Relaxed crystal structures

NbCo5 (F-43m), relaxed in r2SCAN:
{"group": "F-43m", "cell": {"a": 6.603}, "sites": [["Nb", "4a", 0, 0, 0], ["Co", "4c", 0.25, 0.25, 0.25], ["Co", "16e", 0.6242, 0.6242, 0.6242]]}

SmCo9Si2 (I41/amd), relaxed in r2SCAN:
{"group": "I4_1/amd", "origin": 2, "cell": {"a": 9.551, "c": 6.501}, "sites": [["Sm", "4a", 0, 0.75, 0.125], ["Co", "4b", 0, 0.25, 0.375], ["Co", "32i", 0.1222, 0.0417, 0.1922], ["Si", "8d", 0, 0, 0.5]]}
